Relaxed crystal structures

SnF2 (P41212), relaxed in r2SCAN:
{"group": "P4_12_12", "cell": {"a": 5.059, "c": 8.594}, "sites": [["Sn", "4a", -0.0022, -0.0022, 0], ["F", "8b", 0.135, 0.2793, 0.1568]]}

SnF2 (Fm-3m), relaxed in r2SCAN:
{"group": "Fm-3m", "cell": {"a": 5.823}, "sites": [["Sn", "4a", 0, 0, 0], ["F", "8c", 0.25, 0.25, 0.25]]}

SnF3 (I4/mmm), relaxed in r2SCAN:
{"group": "I4/mmm", "cell": {"a": 4.186, "c": 13.448}, "sites": [["Sn", "4e", 0, 0, 0.104], ["F", "8g", 0, 0.5, 0.1063], ["F", "4e", 0, 0, 0.2442]]}

Sn3F8 (C2/m), relaxed in r2SCAN:
{"group": "C2/m", "cell": {"a": 7.287, "b": 7.451, "c": 7.438, "beta": 118.14}, "sites": [["Sn", "2a", 0, 0, 0], ["Sn", "4i", 0.723, 0, 0.3556], ["F", "4i", 0.778, 0, 0.0897], ["F", "8j", 0.1522, 0.1831, 0.2055], ["F", "4h", 0, 0.1644, 0.5]]}

SnF2 (I4mm), relaxed in r2SCAN:
{"group": "I4mm", "cell": {"a": 3.874, "c": 7.56}, "sites": [["Sn", "2a", 0, 0, 0.135], ["F", "4b", 0, 0.5, -0.0031]]}

SnF2 (P4/nmm), relaxed in r2SCAN:
{"group": "P4/nmm", "origin": 2, "cell": {"a": 5.31, "c": 4.548}, "sites": [["Sn", "2c", 0.25, 0.25, 0.2274], ["F", "4d", 0, 0, 0]]}

SnF2 (P4212), relaxed in r2SCAN:
{"group": "P42_12", "cell": {"a": 5.223, "c": 4.586}, "sites": [["Sn", "2c", 0, 0.5, 0.2257], ["F", "4e", 0.2044, 0.2044, 0]]}
